Relaxed surfaces of AlV2B6 (P6/mmm)

Miller indices refer to the conventional cell with roughly a = 3.0 Å, c = 9.3 Å. A slab's termination, or an adsorbate's site, needn't be the most stable one. Unless it was free, the lattice is the bulk crystal's, which may come from another functional.

A (0001) slab (4 Al, 24 B and 8 V atoms), relaxed in r2SCAN:
36
Lattice="2.9706 0 0 0 5.1452 0 0 0 33.4267" pbc="T T F"
Al 0 0 7.353
B 0 1.708 8.916
B 0 3.438 8.916
B 1.485 0.862 8.984
B 1.485 4.283 8.984
V 0 0 10.536
V 1.485 2.573 10.468
B 1.485 0.859 11.995
B 0 1.718 11.993
B 0 3.428 11.993
B 1.485 4.286 11.995
V 0 0 13.464
V 1.485 2.573 13.457
B 1.485 0.857 15.096
B 0 1.715 15.093
B 0 3.43 15.093
B 1.485 4.288 15.096
Al 0 0 16.715
Al 1.485 2.573 16.712
B 1.485 0.857 18.333
B 0 1.715 18.331
B 0 3.43 18.331
B 1.485 4.288 18.333
V 0 0 19.969
V 1.485 2.573 19.962
B 1.485 0.855 21.433
B 0 1.713 21.431
B 0 3.432 21.431
B 1.485 4.29 21.433
V 1.485 2.573 22.89
V 0 0 22.958
B 0 1.711 24.443
B 0 3.435 24.443
B 1.485 0.865 24.51
B 1.485 4.28 24.51
Al 1.485 2.573 26.073

A (0001) slab (2 Al, 12 B and 4 V atoms), relaxed in r2SCAN with the first 9 atoms held:
18
Lattice="2.9706 0 0 -1.4853 2.5726 0 0 0 31.8054" pbc="T T F"
B 1.485 0.858 11.997
B 0 1.715 11.997
V 0 0 13.456
B 1.485 0.858 15.092
B 0 1.715 15.092
Al 0 0 16.713
B 1.485 0.858 18.335
B 0 1.715 18.335
V 0 0 19.971
Al 0 0 7.225
B 1.485 0.858 8.911
B 0 1.715 8.911
V 0 0 10.527
B 1.485 0.858 21.445
B 0 1.715 21.445
V 0 0 22.932
B 1.485 0.858 24.461
B 0 1.715 24.461
